Relaxed crystal structures

NaCa2Ge3O8(OH) (P-1), relaxed in r2SCAN:
{"group": "P-1", "cell": {"a": 7.203, "b": 7.291, "c": 8.136, "alpha": 102.75, "beta": 94.17, "gamma": 90.99}, "sites": [["Na", "2i", 0.1534, 0.2428, 0.4444], ["Ca", "2i", 0.3595, 0.9053, 0.1438], ["Ca", "2i", 0.3633, 0.4135, 0.15], ["H", "2i", 0.0431, 0.1366, 0.1593], ["Ge", "2i", 0.1487, 0.5489, 0.7876], ["Ge", "2i", 0.1606, 0.0967, 0.782], ["Ge", "2i", 0.3622, 0.7621, 0.5413], ["O", "2i", 0.054, 1.0018, 0.1826], ["O", "2i", 0.0553, 0.337, 0.1695], ["O", "2i", 0.0912, 0.3054, 0.728], ["O", "2i", 0.2181, 0.5796, 0.5883], ["O", "2i", 0.2217, 0.9663, 0.5834], ["O", "2i", 0.3287, 0.6049, 0.9455], ["O", "2i", 0.3345, 0.1119, 0.9414], ["O", "2i", 0.3954, 0.708, 0.3293], ["O", "2i", 0.4387, 0.2018, 0.3212]]}

NaSr2Si3O8(OH) (P-1), relaxed in r2SCAN:
{"group": "P-1", "cell": {"a": 7.275, "b": 7.16, "c": 8.332, "alpha": 101.91, "beta": 96.99, "gamma": 90.69}, "sites": [["Na", "2i", 0.1748, 0.2426, 0.4496], ["Sr", "2i", 0.3434, 0.9037, 0.1385], ["Sr", "2i", 0.3515, 0.4198, 0.1567], ["H", "2i", 0.0137, 0.1392, 0.1858], ["Si", "2i", 0.1593, 0.5433, 0.7702], ["Si", "2i", 0.1705, 0.1002, 0.7699], ["Si", "2i", 0.3533, 0.7682, 0.551], ["O", "2i", 0.0243, 0.9981, 0.1991], ["O", "2i", 0.03, 0.3486, 0.2029], ["O", "2i", 0.1202, 0.3069, 0.7229], ["O", "2i", 0.236, 0.59, 0.6021], ["O", "2i", 0.2323, 0.9658, 0.6014], ["O", "2i", 0.3186, 0.5969, 0.9257], ["O", "2i", 0.3254, 0.1186, 0.9263], ["O", "2i", 0.3627, 0.7214, 0.3567], ["O", "2i", 0.4484, 0.2004, 0.3358]]}

KCa2Si3O8(OH) (P-1), relaxed in r2SCAN:
{"group": "P-1", "cell": {"a": 7.1, "b": 7.05, "c": 8.181, "alpha": 102.17, "beta": 92.05, "gamma": 90.75}, "sites": [["K", "2i", 0.1092, 0.2471, 0.455], ["Ca", "2i", 0.3593, 0.9068, 0.1551], ["Ca", "2i", 0.3574, 0.4169, 0.1588], ["H", "2i", 0.029, 0.1255, 0.1441], ["Si", "2i", 0.1627, 0.5549, 0.8129], ["Si", "2i", 0.1743, 0.1041, 0.805], ["Si", "2i", 0.3628, 0.7676, 0.5649], ["O", "2i", 0.0335, 0.9869, 0.166], ["O", "2i", 0.0369, 0.3443, 0.1544], ["O", "2i", 0.1305, 0.3178, 0.7713], ["O", "2i", 0.2373, 0.599, 0.6331], ["O", "2i", 0.2405, 0.9717, 0.6252], ["O", "2i", 0.3276, 0.6129, 0.9564], ["O", "2i", 0.3324, 0.109, 0.9497], ["O", "2i", 0.3625, 0.7142, 0.364], ["O", "2i", 0.4391, 0.204, 0.3306]]}

NaMg2Si3O8(OH) (P-1), relaxed in r2SCAN:
{"group": "P-1", "cell": {"a": 6.574, "b": 6.802, "c": 7.55, "alpha": 102.63, "beta": 93.53, "gamma": 90.61}, "sites": [["Na", "2i", 0.1408, 0.248, 0.4434], ["Mg", "2i", 0.3702, 0.9068, 0.1439], ["Mg", "2i", 0.3706, 0.4144, 0.1475], ["H", "2i", 0.0634, 0.1329, 0.1465], ["Si", "2i", 0.1451, 0.5522, 0.7986], ["Si", "2i", 0.1571, 0.0976, 0.7861], ["Si", "2i", 0.3607, 0.7616, 0.5417], ["O", "2i", 0.0659, 0.989, 0.1746], ["O", "2i", 0.0686, 0.3454, 0.1548], ["O", "2i", 0.1021, 0.3117, 0.7435], ["O", "2i", 0.2092, 0.5927, 0.6002], ["O", "2i", 0.2197, 0.966, 0.588], ["O", "2i", 0.3315, 0.6121, 0.9516], ["O", "2i", 0.3375, 0.1035, 0.9392], ["O", "2i", 0.3946, 0.7044, 0.3278], ["O", "2i", 0.4414, 0.2054, 0.3171]]}

KSr2Si3O8(OH) (P-1), relaxed in r2SCAN:
{"group": "P-1", "cell": {"a": 7.342, "b": 7.17, "c": 8.503, "alpha": 101.82, "beta": 93.23, "gamma": 90.93}, "sites": [["K", "2i", 0.116, 0.2442, 0.4544], ["Sr", "2i", 0.3517, 0.9053, 0.155], ["Sr", "2i", 0.3527, 0.4218, 0.165], ["H", "2i", 0.0127, 0.1272, 0.1508], ["Si", "2i", 0.1659, 0.5509, 0.8038], ["Si", "2i", 0.1771, 0.1051, 0.8008], ["Si", "2i", 0.3541, 0.7698, 0.5683], ["O", "2i", 0.0203, 0.9901, 0.1693], ["O", "2i", 0.0237, 0.3453, 0.1641], ["O", "2i", 0.132, 0.3151, 0.7639], ["O", "2i", 0.2375, 0.5985, 0.6326], ["O", "2i", 0.2397, 0.9716, 0.6309], ["O", "2i", 0.3259, 0.6056, 0.944], ["O", "2i", 0.3289, 0.1146, 0.9442], ["O", "2i", 0.3436, 0.7216, 0.3757], ["O", "2i", 0.4473, 0.2046, 0.3395]]}

NaSr2Ge3O8(OH) (P-1), relaxed in r2SCAN:
{"group": "P-1", "cell": {"a": 7.442, "b": 7.463, "c": 8.467, "alpha": 102.32, "beta": 96.01, "gamma": 91.16}, "sites": [["Na", "2i", 0.1704, 0.2395, 0.4468], ["Sr", "2i", 0.3458, 0.9024, 0.1373], ["Sr", "2i", 0.3549, 0.4155, 0.1541], ["H", "2i", 0.0235, 0.1398, 0.1801], ["Ge", "2i", 0.1549, 0.5433, 0.7717], ["Ge", "2i", 0.1668, 0.0961, 0.7705], ["Ge", "2i", 0.36, 0.7648, 0.5434], ["O", "2i", 0.0377, 0.006, 0.1946], ["O", "2i", 0.0403, 0.3405, 0.1962], ["O", "2i", 0.1, 0.3019, 0.7163], ["O", "2i", 0.2334, 0.5753, 0.5866], ["O", "2i", 0.2242, 0.964, 0.5842], ["O", "2i", 0.3241, 0.5969, 0.9331], ["O", "2i", 0.3313, 0.1161, 0.9323], ["O", "2i", 0.3845, 0.7154, 0.3399], ["O", "2i", 0.4409, 0.197, 0.3266]]}
